Relaxed point defects in ZrCoBi (F-43m)

Each is one defect in a periodic cell, named by the atoms that it adds and removes. Nearby atoms may have rearranged, and its site needn't be the most stable one. Unless it was free, the lattice is the bulk crystal's, which may come from another functional.

One Zr vacancy (Bi16Co16Zr15, charge -2, atomic moments summing to 2.1 μB), relaxed in r2SCAN:
47
Lattice="-6.1839 6.1839 -6.1839 6.1839 6.1839 -6.1839 -6.1839 -6.1839 -6.1839" pbc="T T T"
Bi -6.173 6.193 -15.581
Zr -6.193 3.098 -15.46
Bi -9.291 3.071 -15.429
Co -4.646 4.641 -13.92
Bi -9.38 0.012 -12.356
Bi -3.038 0.003 -12.364
Bi -6.184 3.092 -12.37
Zr -3.085 3.089 -12.381
Zr -6.181 6.182 -12.395
Bi -3.089 6.183 -12.371
Bi 0.001 9.318 -12.362
Zr -9.28 3.08 -12.329
Co -4.639 1.542 -10.826
Co -7.718 4.644 -10.824
Co -1.539 4.634 -10.833
Co -4.635 7.728 -10.823
Co -10.716 1.642 -10.727
Bi -9.29 -3.062 -9.296
Zr -6.192 -3.092 -9.27
Zr -9.281 0.038 -9.288
Bi -6.184 -0.001 -9.276
Zr -3.085 -0.014 -9.28
Zr -6.179 3.088 -9.28
Bi -3.064 3.073 -9.296
Zr 0.034 3.085 -9.283
Zr -3.087 6.173 -9.27
Bi 0.001 6.183 -9.277
Zr 3.09 6.195 -9.275
Bi 3.124 3.127 -9.241
Co -4.628 4.615 -7.753
Co 4.597 7.744 -7.766
Co -4.647 -1.552 -7.728
Co -7.718 1.544 -7.725
Co -1.539 1.535 -7.734
Co 1.543 4.651 -7.717
Co -1.544 7.714 -7.725
Bi -6.172 -3.21 -6.174
Zr -6.181 -0.025 -6.186
Bi -3.089 -0.003 -6.185
Zr -3.088 3.098 -6.195
Bi 0.001 3.092 -6.185
Zr 3.09 3.094 -6.172
Zr -0.014 6.183 -6.185
Co -1.544 4.643 -4.653
Co -4.635 1.546 -4.64
Co 4.593 4.598 -4.62
Bi 0.002 0.005 -3.052

One Zr vacancy (Bi16Co16Zr15, charge +1, atomic moments summing to 1.2 μB), relaxed in r2SCAN:
47
Lattice="-6.1839 6.1839 -6.1839 6.1839 6.1839 -6.1839 -6.1839 -6.1839 -6.1839" pbc="T T T"
Zr -6.158 3.095 -15.457
Bi -6.181 6.183 -15.514
Co -4.623 4.624 -13.924
Co -1.555 7.737 -13.918
Zr -6.184 -0.002 -12.365
Bi -3.065 0.008 -12.375
Zr -9.269 3.095 -12.388
Bi -6.182 3.096 -12.367
Zr -6.183 6.181 -12.379
Bi -3.09 6.182 -12.369
Zr 0.001 6.178 -12.365
Zr -3.093 3.093 -12.346
Co -10.819 1.533 -10.843
Co -4.635 1.554 -10.81
Co -1.557 4.628 -10.808
Co -4.626 7.735 -10.814
Bi -9.271 -3.093 -9.27
Zr -6.146 -3.091 -9.272
Bi -3.088 -3.088 -9.277
Zr -9.273 -0.015 -9.274
Bi -6.184 0 -9.268
Zr -3.095 0.016 -9.271
Bi -9.277 3.089 -9.279
Zr -6.222 3.091 -9.275
Bi -3.084 3.09 -9.277
Zr -0.018 3.09 -9.275
Zr -3.081 6.218 -9.279
Bi 0.004 6.183 -9.275
Zr 3.092 6.158 -9.274
Co -4.626 -1.553 -7.736
Co -1.558 1.557 -7.739
Co 1.547 4.635 -7.73
Co -4.646 4.66 -7.717
Co -1.54 7.733 -7.732
Co 4.638 7.712 -7.721
Bi -6.19 -3.139 -6.191
Bi -3.09 0 -6.182
Bi -6.175 3.119 -6.188
Zr -3.083 3.089 -6.155
Bi 0.003 3.088 -6.183
Zr 3.09 3.09 -6.204
Bi -3.12 6.176 -6.19
Co 4.643 4.658 -4.667
Co -1.553 -1.552 -4.631
Co -4.622 1.558 -4.624
Co -1.543 4.628 -4.628
Bi 0 0.003 -3.069

One Zr vacancy (Bi16Co16Zr15, charge -1, atomic moments summing to 3.2 μB), relaxed in r2SCAN:
47
Lattice="-6.1839 6.1839 -6.1839 6.1839 6.1839 -6.1839 -6.1839 -6.1839 -6.1839" pbc="T T T"
Bi -6.182 6.184 -15.509
Co -4.634 4.635 -13.915
Zr -9.274 3.087 -12.368
Bi -6.182 3.092 -12.368
Zr -3.091 3.089 -12.368
Zr -6.182 6.183 -12.369
Bi -3.09 6.185 -12.368
Co -4.639 1.544 -10.824
Co -10.807 1.554 -10.814
Co -7.73 4.635 -10.823
Co -1.546 4.637 -10.821
Co -4.634 7.731 -10.822
Zr -9.274 0 -9.281
Bi -6.182 0 -9.276
Zr -3.091 0 -9.279
Zr -6.185 3.093 -9.275
Bi -3.083 3.082 -9.286
Zr -0.002 3.091 -9.277
Zr -3.09 6.183 -9.272
Bi 0.002 6.184 -9.275
Bi -3.097 9.264 -9.265
Zr 0.007 9.277 -9.278
Bi -6.182 6.184 -9.226
Co -4.634 -1.548 -7.733
Co -7.73 1.545 -7.733
Co -1.546 1.547 -7.731
Co -4.623 4.629 -7.739
Co 1.546 4.639 -7.729
Co -1.541 7.727 -7.728
Co 4.626 7.738 -7.739
Bi -6.182 -3.141 -6.184
Zr -6.182 -0.001 -6.185
Bi -3.09 0 -6.183
Bi -6.182 3.142 -6.184
Zr -3.09 3.095 -6.185
Bi 0.002 3.093 -6.184
Zr 3.094 3.094 -6.185
Bi -3.142 6.184 -6.184
Zr 0.002 6.183 -6.184
Bi 3.147 6.184 -6.184
Co -4.634 1.546 -4.637
Co -1.541 4.64 -4.641
Co 4.626 4.629 -4.63
Bi -3.082 -3.081 -3.081
Zr -3.09 -0.001 -3.089
Bi -3.097 3.103 -3.104
Zr 0.007 3.09 -3.091

One Zr vacancy (Bi16Co16Zr15, charge -3, atomic moments summing to 1 μB), loosely relaxed in r2SCAN:
47
Lattice="-6.1839 6.1839 -6.1839 6.1839 6.1839 -6.1839 -6.1839 -6.1839 -6.1839" pbc="T T T"
Zr -6.224 3.098 -15.462
Co -4.654 4.655 -13.924
Bi -2.932 0.002 -12.366
Bi -6.178 3.093 -12.373
Zr -3.08 3.078 -12.418
Zr -6.181 6.184 -12.393
Bi -3.09 6.18 -12.371
Bi -0.015 9.344 -12.352
Bi -9.346 0.02 -12.348
Zr -9.279 3.087 -12.326
Co -4.632 1.53 -10.838
Co -7.71 4.646 -10.824
Co -1.532 4.629 -10.832
Co -4.647 7.711 -10.823
Co -10.697 1.648 -10.72
Co -1.648 10.709 -10.724
Bi 0.004 0.004 -9.432
Zr -6.224 -3.094 -9.27
Bi -9.322 -3.044 -9.321
Zr -9.279 0.042 -9.281
Bi -6.178 -0.005 -9.275
Zr -3.08 -0.05 -9.29
Zr -6.172 3.085 -9.283
Bi -3.063 3.059 -9.309
Zr 0.041 3.086 -9.282
Zr -3.085 6.165 -9.278
Bi 0.005 6.182 -9.276
Zr 3.095 6.227 -9.266
Bi -3.138 -3.137 -9.228
Bi 3.136 3.144 -9.224
Co -4.654 -1.556 -7.713
Co -7.71 1.544 -7.722
Co -1.532 1.537 -7.739
Co -4.62 4.629 -7.74
Co 1.552 4.661 -7.707
Co -1.543 7.71 -7.718
Bi -6.18 -3.248 -6.18
Zr -6.181 -0.024 -6.184
Bi -3.09 -0.003 -6.188
Zr -3.085 3.09 -6.203
Bi 0.006 3.092 -6.186
Zr 0.028 6.184 -6.184
Zr 3.095 3.101 -6.141
Co -4.647 1.544 -4.657
Co -1.543 4.65 -4.658
Bi -0.015 0.016 -3.024
Co -1.648 1.644 -1.659

One Co vacancy (Bi16Co15Zr16, charge +4, atomic moments summing to 3.3 μB), loosely relaxed in r2SCAN:
47
Lattice="-6.1839 6.1839 -6.1839 6.1839 6.1839 -6.1839 -6.1839 -6.1839 -6.1839" pbc="T T T"
Co -4.624 4.67 -13.95
Co -7.735 1.573 -13.906
Zr -6.177 0.011 -12.364
Bi -3.118 0.004 -12.37
Zr -0.049 0.006 -12.369
Zr -9.228 3.087 -12.366
Bi -6.158 3.091 -12.369
Zr -3.099 3.084 -12.364
Bi -0.02 3.094 -12.375
Bi -3.09 6.184 -12.364
Zr -0.011 6.192 -12.359
Zr -3.08 9.264 -12.366
Co -7.734 4.627 -10.855
Co -7.734 -1.532 -10.801
Co -4.637 1.547 -10.827
Co -1.54 4.626 -10.801
Co -4.637 7.73 -10.829
Zr -9.228 0.007 -9.287
Bi -6.158 0.006 -9.283
Zr -3.098 0.01 -9.291
Bi -0.02 0 -9.28
Bi -9.254 3.095 -9.279
Zr -6.177 3.085 -9.289
Bi -3.116 3.091 -9.283
Zr -0.046 3.085 -9.289
Zr -3.08 6.198 -9.289
Bi -0.001 6.194 -9.28
Zr -0.011 9.269 -9.294
Co 1.53 4.608 -7.766
Co -4.624 -1.576 -7.704
Co -7.734 1.519 -7.747
Co -1.541 1.573 -7.748
Co -4.654 4.669 -7.704
Bi -3.091 0.01 -6.189
Zr -0.011 0.015 -6.183
Bi -6.184 3.083 -6.188
Zr -3.08 3.085 -6.175
Bi 0 3.093 -6.18
Bi -3.069 6.181 -6.192
Co 4.643 4.65 -4.671
Co -4.637 1.546 -4.643
Zr -3.08 0.007 -3.11
Bi 0 0.002 -3.107
Bi -3.091 3.085 -3.096
Zr -0.011 3.08 -3.105
Bi 3.092 3.094 -3.105
Co -1.541 1.519 -1.54

One Bi vacancy (Bi15Co16Zr16, charge -4, atomic moments summing to 0.7 μB), relaxed in r2SCAN:
47
Lattice="-6.1839 6.1839 -6.1839 6.1839 6.1839 -6.1839 -6.1839 -6.1839 -6.1839" pbc="T T T"
Bi -6.181 6.179 -15.471
Zr -3.085 6.434 -15.443
Co -4.629 4.651 -13.918
Co -1.494 7.673 -13.859
Zr -3.083 9.254 -12.627
Bi -9.287 0.011 -12.365
Zr -6.195 0.01 -12.364
Bi -6.179 3.109 -12.375
Zr -3.092 3.08 -12.372
Zr -6.145 6.211 -12.396
Bi -3.064 6.17 -12.355
Co 1.479 1.515 -10.855
Co -7.723 -1.534 -10.83
Co -4.649 1.533 -10.84
Co -1.545 4.619 -10.81
Co -4.632 7.727 -10.842
Co -1.536 10.825 -10.84
Bi -6.18 0 -9.264
Zr -3.09 0 -9.291
Zr -6.475 3.093 -9.278
Bi -3.147 3.091 -9.28
Zr 0.106 3.088 -9.284
Bi -6.175 6.187 -9.296
Zr -3.088 6.181 -9.269
Bi 0.004 6.185 -9.274
Bi -3.084 9.275 -9.275
Zr 0.004 9.274 -9.278
Co -1.545 1.561 -7.751
Co -4.634 -1.544 -7.719
Co -4.649 4.647 -7.723
Co 1.484 4.666 -7.707
Co -1.532 7.721 -7.721
Bi -6.184 -3.103 -6.198
Zr -6.146 -0.03 -6.165
Bi -3.064 0.013 -6.205
Bi -6.175 3.074 -6.18
Zr -3.089 3.102 -6.19
Bi 0.002 3.099 -6.18
Bi 3.082 6.173 -6.195
Zr -3.086 -3.072 -5.914
Co -1.494 -1.484 -4.696
Co -4.627 1.53 -4.641
Zr -3.081 -0.227 -3.118
Bi -3.086 3.097 -3.096
Zr 0.006 3.093 -3.098
Co -1.543 1.531 -1.552
Zr -0.016 -0.016 -0.016

One interstitial Zr atom (Bi16Co16Zr17, charge +2, atomic moments summing to 1.7 μB), loosely relaxed in r2SCAN:
49
Lattice="-6.1839 6.1839 -6.1839 6.1839 6.1839 -6.1839 -6.1839 -6.1839 -6.1839" pbc="T T T"
Bi -6.106 6.098 -15.378
Co -1.536 1.534 -13.881
Co -4.628 4.625 -13.898
Bi -9.242 0.004 -12.363
Zr -9.259 3.097 -12.38
Bi -6.211 3.085 -12.361
Zr -3.194 3.184 -12.444
Bi -3.086 6.205 -12.361
Bi -0.004 9.243 -12.363
Zr -3.094 9.252 -12.376
Zr -1.545 1.544 -10.814
Co 1.525 1.526 -10.841
Co -4.62 1.555 -10.832
Co -1.552 4.623 -10.832
Co -1.527 10.836 -10.843
Zr -9.252 -0.008 -9.274
Bi -6.2 0.012 -9.291
Bi -9.265 3.077 -9.293
Zr -6.215 3.09 -9.281
Zr -3.085 6.219 -9.283
Bi -0.009 6.196 -9.287
Zr 0.002 9.246 -9.277
Bi -3.079 9.271 -9.291
Zr -3.19 -0.087 -9.202
Bi -3.171 3.177 -9.192
Zr 0.098 3.178 -9.203
Co -1.543 1.546 -7.753
Co -4.635 -1.54 -7.741
Co -7.732 1.544 -7.736
Co 1.541 4.63 -7.741
Co -4.655 4.656 -7.708
Co -1.545 7.73 -7.739
Bi -6.106 -3.011 -6.266
Zr -6.079 6.085 -6.268
Bi 3.013 6.101 -6.265
Zr -6.181 0.022 -6.191
Bi -3.085 0.008 -6.177
Zr -0.002 0.002 -6.152
Bi -0.005 3.085 -6.173
Zr -0.017 6.18 -6.191
Zr -3.083 3.084 -6.143
Co -1.55 -1.546 -4.64
Co -4.636 1.543 -4.636
Co 1.548 1.547 -4.638
Co -1.543 4.632 -4.637
Zr -3.096 -0.007 -3.118
Bi -0.008 0.008 -3.112
Bi -3.079 3.079 -3.096
Zr 0.007 3.096 -3.118

One interstitial Co atom (Bi16Co17Zr16, charge +1, atomic moments summing to 2.3 μB), relaxed in r2SCAN:
49
Lattice="-6.1839 6.1839 -6.1839 6.1839 6.1839 -6.1839 -6.1839 -6.1839 -6.1839" pbc="T T T"
Bi -6.15 6.144 -15.424
Co -1.545 1.544 -13.879
Co -4.633 4.632 -13.912
Bi -9.271 0.005 -12.365
Zr -9.268 3.093 -12.372
Bi -6.187 3.088 -12.365
Zr -3.125 3.118 -12.4
Zr -6.18 6.179 -12.362
Bi -3.087 6.186 -12.366
Zr -3.095 9.266 -12.372
Bi -0.003 9.273 -12.367
Co -1.545 -1.512 -10.826
Co -4.601 1.544 -10.824
Co -1.539 1.546 -10.822
Co 1.507 1.544 -10.824
Co -7.73 4.636 -10.824
Co -1.546 4.599 -10.825
Co -4.638 7.728 -10.825
Zr -9.268 -0.004 -9.276
Bi -6.188 0.003 -9.281
Zr -3.125 -0.032 -9.251
Bi -9.27 3.086 -9.281
Zr -6.19 3.093 -9.275
Zr -3.095 6.192 -9.276
Bi -0.004 6.184 -9.28
Bi -3.087 9.272 -9.282
Zr 0.004 9.265 -9.275
Bi -3.124 3.127 -9.241
Zr 0.034 3.119 -9.248
Co -1.545 1.544 -7.771
Co -4.633 -1.544 -7.738
Co -7.729 1.544 -7.732
Co -4.638 4.639 -7.73
Co 1.544 4.631 -7.738
Co -1.545 7.729 -7.732
Bi -6.149 -3.055 -6.224
Zr -6.18 0.007 -6.188
Bi -3.088 0.003 -6.184
Zr -3.094 3.093 -6.177
Bi -0.004 3.089 -6.185
Bi 3.059 6.146 -6.223
Zr -6.149 6.152 -6.217
Zr -0.006 6.179 -6.189
Co -4.638 1.544 -4.64
Co -1.546 4.637 -4.641
Zr -3.095 -0.004 -3.103
Bi -0.003 0.003 -3.096
Bi -3.087 3.087 -3.096
Zr 0.005 3.093 -3.105

One interstitial Co atom (Bi16Co17Zr16, charge +3, atomic moments summing to 4.4 μB), relaxed in r2SCAN:
49
Lattice="-6.1839 6.1839 -6.1839 6.1839 6.1839 -6.1839 -6.1839 -6.1839 -6.1839" pbc="T T T"
Bi -6.152 6.144 -15.424
Co -1.544 1.544 -13.873
Co -4.627 4.624 -13.907
Bi -9.264 0.004 -12.366
Zr -9.262 3.089 -12.369
Bi -6.194 3.087 -12.367
Zr -3.142 3.123 -12.405
Zr -6.182 6.178 -12.351
Bi -3.091 6.192 -12.372
Zr -3.091 9.255 -12.373
Co -1.544 -1.504 -10.824
Co -4.597 1.544 -10.825
Co -1.545 1.549 -10.82
Co 1.506 1.544 -10.825
Co -7.729 4.633 -10.825
Co -1.546 4.592 -10.824
Co -4.638 7.728 -10.825
Zr -9.262 0.001 -9.28
Bi -6.194 0.003 -9.282
Bi -9.264 3.086 -9.281
Zr -6.197 3.089 -9.28
Bi -6.184 6.181 -9.285
Zr -3.093 6.205 -9.275
Bi 0 6.191 -9.275
Bi -3.09 9.266 -9.276
Zr 0.002 9.254 -9.275
Zr -3.142 -0.036 -9.246
Bi -3.124 3.129 -9.24
Zr 0.052 3.124 -9.245
Co -1.546 1.544 -7.777
Co -4.628 -1.538 -7.745
Co -7.728 1.544 -7.735
Co -4.647 4.648 -7.721
Co 1.539 4.625 -7.743
Co -1.545 7.727 -7.732
Bi -6.152 -3.055 -6.225
Zr -6.182 0.018 -6.19
Bi -3.091 -0.003 -6.177
Bi -6.184 3.084 -6.187
Zr -3.093 3.094 -6.165
Bi 0 3.093 -6.178
Zr -6.131 6.149 -6.22
Bi 3.063 6.145 -6.224
Zr -0.01 6.184 -6.185
Co -4.638 1.544 -4.641
Co -1.546 4.637 -4.642
Zr -3.091 -0.004 -3.113
Bi -3.09 3.092 -3.102
Zr 0.002 3.093 -3.116

One interstitial Bi atom (Bi17Co16Zr16, charge +1), loosely relaxed in r2SCAN:
49
Lattice="-6.1839 6.1839 -6.1839 6.1839 6.1839 -6.1839 -6.1839 -6.1839 -6.1839" pbc="T T T"
Bi -9.243 3.072 -15.431
Zr -6.138 3.104 -15.436
Bi -6.149 6.146 -15.445
Zr -3.069 6.084 -15.435
Co -4.604 4.598 -13.901
Co -7.754 1.575 -13.823
Bi -0.112 2.926 -12.457
Zr -9.167 2.999 -12.387
Zr -0.09 6.214 -12.435
Bi -9.242 -0.036 -12.326
Zr -6.138 -0.037 -12.283
Bi -6.14 3.072 -12.327
Zr -3.118 3.058 -12.341
Bi -3.079 6.135 -12.321
Zr -6.066 6.15 -12.343
Bi 0.033 9.241 -12.328
Zr -3.071 9.253 -12.306
Co -10.787 1.526 -10.794
Co -4.606 1.504 -10.794
Co -7.658 4.592 -10.79
Co -1.55 4.593 -10.791
Co -4.604 7.715 -10.797
Co -1.511 10.782 -10.79
Bi -6.15 -0.048 -9.26
Zr -3.072 -0.035 -9.297
Bi -3.075 3.073 -9.26
Bi -6.126 6.137 -9.266
Zr -0.041 2.997 -9.204
Zr -6.1 3.062 -9.249
Zr -3.135 6.153 -9.246
Bi -9.105 2.927 -9.137
Bi -0.164 6.291 -9.097
Co -1.455 1.576 -7.769
Co -4.597 -1.576 -7.665
Co -7.663 1.469 -7.667
Co -4.602 4.602 -7.688
Co 1.573 4.611 -7.739
Bi -2.861 0.105 -6.303
Zr -3.073 3.103 -6.156
Bi 0.035 3.072 -6.158
Zr -6.136 6.102 -6.151
Bi 3.125 6.14 -6.14
Bi -4.614 -1.487 -4.617
Co -4.614 1.443 -4.617
Co -1.518 4.592 -4.613
Bi -3.064 3.034 -3.082
Zr 0.044 3.062 -3.107
Zr -2.938 0.018 -2.974
Co -1.545 1.462 -1.558

One interstitial Bi atom (Bi17Co16Zr16, charge -1), loosely relaxed in r2SCAN:
49
Lattice="-6.1839 6.1839 -6.1839 6.1839 6.1839 -6.1839 -6.1839 -6.1839 -6.1839" pbc="T T T"
Co -7.689 4.656 -16.985
Bi -6.19 6.15 -15.478
Bi -3.701 8.316 -14.518
Co -4.572 4.591 -13.922
Zr -9.214 3.012 -12.626
Bi -3.086 0.003 -12.367
Bi -6.153 3.106 -12.366
Zr -3.086 3.062 -12.359
Zr -6.05 6.211 -12.396
Bi -2.964 6.11 -12.296
Co -10.918 1.437 -10.932
Co -7.563 4.752 -10.939
Co -4.654 1.541 -10.828
Co -1.535 4.583 -10.774
Co -4.571 7.734 -10.778
Zr -9.22 -0.244 -9.352
Bi -6.153 0.003 -9.265
Zr -3.085 0.01 -9.314
Zr -6.387 3.091 -9.277
Bi -3.22 3.088 -9.279
Zr -0.181 3.086 -9.276
Bi -6.155 6.181 -9.291
Bi -0.006 6.215 -9.257
Bi -3.006 9.273 -9.28
Zr 0.08 9.274 -9.276
Zr -3.082 6.165 -9.248
Zr 3.152 6.418 -9.204
Co -4.573 -1.558 -7.784
Co -1.535 1.597 -7.781
Co -1.5 7.706 -7.758
Co -7.69 -4.617 -7.716
Co -4.655 4.636 -7.735
Co -7.556 1.425 -7.614
Co 1.455 4.738 -7.627
Bi -2.964 0.077 -6.265
Bi -6.196 -3.116 -6.225
Zr -6.051 -0.03 -6.157
Bi -6.151 3.074 -6.188
Zr -3.081 3.127 -6.201
Bi -0.003 3.108 -6.154
Zr -6.176 6.174 -6.191
Bi -3.088 6.177 -6.192
Zr 0.013 6.183 -6.186
Zr 3.153 3.162 -5.947
Co -1.503 4.614 -4.661
Co -4.57 1.592 -4.63
Bi -3.741 -2.11 -4.092
Bi -3.007 3.094 -3.094
Zr 0.077 3.09 -3.098

Zr in place of one Co atom (Bi16Co15Zr17, charge +1, atomic moments summing to 1.1 μB), loosely relaxed in r2SCAN:
48
Lattice="-6.1839 6.1839 -6.1839 6.1839 6.1839 -6.1839 -6.1839 -6.1839 -6.1839" pbc="T T T"
Bi -6.213 6.143 -15.45
Zr -6.21 3.092 -15.44
Zr -2.974 6.009 -15.3
Co -4.615 4.597 -13.883
Co -1.493 7.688 -13.852
Zr -3.113 3.109 -12.388
Bi -3.126 0.023 -12.35
Bi -6.145 3.064 -12.34
Bi -3.118 6.202 -12.328
Zr -3.069 9.295 -12.336
Co -4.639 1.545 -10.821
Zr -10.698 1.618 -10.835
Co -1.589 4.661 -10.8
Co -4.643 7.721 -10.829
Bi -6.159 0.015 -9.307
Zr -3.099 -0.019 -9.264
Zr -6.159 3.104 -9.255
Bi -3.134 3.068 -9.3
Zr -3.079 6.161 -9.296
Bi 0.012 6.221 -9.303
Zr 3.099 6.201 -9.264
Bi 3.064 9.226 -9.299
Zr -0.152 3.213 -9.145
Bi 3.177 3.176 -9.142
Co -4.601 -1.506 -7.791
Co -4.662 4.597 -7.774
Co -1.526 7.76 -7.781
Co -1.571 1.565 -7.714
Co 1.5 4.695 -7.678
Zr -2.917 -2.889 -6.419
Bi -6.255 -3.047 -6.259
Bi -3.03 6.072 -6.267
Zr 6.054 6.089 -6.278
Zr -6.213 0.008 -6.215
Zr -0.024 -0.024 -6.197
Bi -3.119 0.053 -6.164
Bi -6.159 3.069 -6.162
Zr -3.068 3.065 -6.204
Bi 0.024 3.067 -6.151
Zr 0.015 6.156 -6.212
Co -1.521 -1.508 -4.674
Co 4.602 4.604 -4.663
Co -4.64 1.544 -4.639
Co -1.516 4.577 -4.618
Bi 3.059 3.066 -3.162
Bi 0.013 0.016 -3.121
Zr -0.03 3.105 -3.107
Co -1.591 1.517 -1.59

Zr in place of one Co atom (Bi16Co15Zr17, charge -3), loosely relaxed in r2SCAN:
48
Lattice="-6.1839 6.1839 -6.1839 6.1839 6.1839 -6.1839 -6.1839 -6.1839 -6.1839" pbc="T T T"
Zr -6.201 3.097 -15.44
Zr -3.058 6.174 -15.285
Co -4.64 4.601 -13.851
Co -1.509 7.731 -13.85
Zr -3.105 3.112 -12.387
Bi -0.055 3.155 -12.373
Bi -3.112 0.024 -12.347
Bi -6.162 3.072 -12.345
Bi -3.109 6.202 -12.308
Bi 0.022 9.245 -12.343
Zr -10.74 1.465 -10.953
Co -4.64 1.542 -10.819
Co -1.589 4.686 -10.809
Co 1.55 7.734 -10.815
Zr -6.205 -3.065 -9.26
Bi -6.195 0.026 -9.296
Zr -3.103 -0.023 -9.257
Bi -0.043 -0.02 -9.28
Zr -6.196 3.112 -9.259
Bi -3.092 3.066 -9.303
Zr -3.078 6.163 -9.286
Bi 0.024 6.19 -9.299
Zr -0.048 3.135 -9.174
Co -4.647 -1.481 -7.781
Co -4.656 4.555 -7.811
Co -1.481 7.737 -7.795
Co 4.586 7.75 -7.776
Co -1.59 1.544 -7.681
Co 1.547 4.68 -7.685
Zr -2.96 -2.942 -6.273
Bi -2.963 6.05 -6.301
Zr 6.036 6.047 -6.298
Zr -6.198 0.014 -6.197
Bi -3.117 0.033 -6.164
Zr -0.015 -0.01 -6.207
Zr -3.08 3.053 -6.205
Zr 3.103 3.109 -6.201
Zr 0.042 6.169 -6.208
Bi 0.013 3.078 -6.15
Co -1.497 -1.478 -4.663
Co 4.581 4.582 -4.658
Co 1.541 1.553 -4.638
Co -1.494 4.591 -4.624
Bi -3.075 -3.049 -3.098
Zr -3.069 0.016 -3.073
Bi 0.018 0.026 -3.125
Bi -3.114 3.108 -3.115
Bi 3.07 3.073 -3.117

Co in place of one Zr atom (Bi16Co17Zr15, charge +1, atomic moments summing to 4.2 μB), relaxed in r2SCAN:
48
Lattice="-6.1839 6.1839 -6.1839 6.1839 6.1839 -6.1839 -6.1839 -6.1839 -6.1839" pbc="T T T"
Co -4.629 4.616 -13.929
Zr -9.28 3.083 -12.396
Bi -6.191 3.086 -12.377
Bi -0.016 3.063 -12.381
Zr -6.186 6.177 -12.376
Bi -3.094 6.178 -12.375
Bi -0.017 9.289 -12.37
Zr -3.102 3.088 -12.338
Co -4.646 1.541 -10.827
Co -7.747 4.618 -10.832
Co -1.563 4.63 -10.819
Co -4.627 7.736 -10.823
Zr -9.279 -0.028 -9.285
Bi -6.191 -0.008 -9.282
Zr -3.102 0.031 -9.281
Bi -0.017 -0.013 -9.305
Zr -6.218 3.08 -9.288
Bi -3.119 3.105 -9.263
Zr -0.034 3.088 -9.281
Zr -3.096 6.194 -9.283
Bi -0.007 6.179 -9.285
Zr 0.031 9.267 -9.283
Co -4.628 -1.561 -7.753
Co -7.746 1.537 -7.75
Co -1.555 7.736 -7.753
Co -1.562 1.549 -7.738
Co 1.536 4.628 -7.741
Co -4.697 4.679 -7.688
Co 4.673 7.654 -7.67
Zr -6.186 -0.008 -6.191
Bi -3.094 -0.007 -6.191
Zr -3.095 3.085 -6.174
Bi -0.007 3.083 -6.19
Zr 3.082 3.081 -6.232
Co -6.185 6.174 -6.194
Bi -3.133 6.176 -6.192
Zr -0.029 6.176 -6.192
Bi 3.075 6.176 -6.19
Co -4.696 -4.697 -4.697
Co 4.673 4.697 -4.714
Co -4.627 1.545 -4.633
Co -1.555 4.615 -4.633
Bi -3.118 -3.119 -3.119
Zr -3.102 -0.047 -3.103
Bi -0.017 -0.002 -3.079
Bi -3.078 3.063 -3.078
Zr 0.029 3.085 -3.101
Bi 3.106 3.107 -3.121

Co in place of one Zr atom (Bi16Co17Zr15, charge +3, atomic moments summing to 2.1 μB), loosely relaxed in r2SCAN:
48
Lattice="-6.1839 6.1839 -6.1839 6.1839 6.1839 -6.1839 -6.1839 -6.1839 -6.1839" pbc="T T T"
Bi -6.185 6.179 -15.45
Co -4.61 4.609 -13.921
Co -1.575 7.731 -13.941
Zr -9.273 3.09 -12.433
Bi -6.185 3.089 -12.369
Zr -6.185 6.18 -12.371
Bi -3.092 6.181 -12.37
Zr -3.096 9.27 -12.433
Zr -3.097 3.091 -12.309
Co -10.934 1.432 -10.934
Co -1.436 10.924 -10.931
Co -4.639 1.563 -10.803
Co -1.575 4.628 -10.799
Co -4.61 7.75 -10.819
Zr -9.273 -0.067 -9.276
Bi -6.185 -0.004 -9.277
Zr -3.098 0.057 -9.275
Bi 3.041 3.041 -9.325
Zr -6.25 3.082 -9.283
Zr -0.065 3.092 -9.273
Bi -6.184 6.18 -9.293
Zr -3.088 6.242 -9.281
Bi 0 6.18 -9.278
Bi -3.043 9.318 -9.324
Zr 0.064 9.266 -9.273
Bi -3.142 3.133 -9.233
Co -4.61 -1.556 -7.757
Co 1.545 4.612 -7.753
Co -1.546 7.747 -7.754
Co -1.575 1.567 -7.738
Co -4.748 4.741 -7.624
Bi -6.185 -3.083 -6.186
Zr -6.185 -0.005 -6.186
Bi -3.092 -0.004 -6.185
Bi -6.184 3.074 -6.186
Bi 0 3.087 -6.185
Co -6.181 6.176 -6.191
Bi -3.088 6.179 -6.187
Zr 0.001 6.18 -6.186
Bi 3.09 6.18 -6.186
Zr -3.088 3.084 -6.124
Co -1.575 -1.576 -4.635
Co -4.61 1.546 -4.615
Co -1.546 4.611 -4.619
Zr -3.096 -0.067 -3.095
Zr 0.065 3.093 -3.099
Bi -3.043 3.042 -3.048
Co -1.435 1.434 -1.442
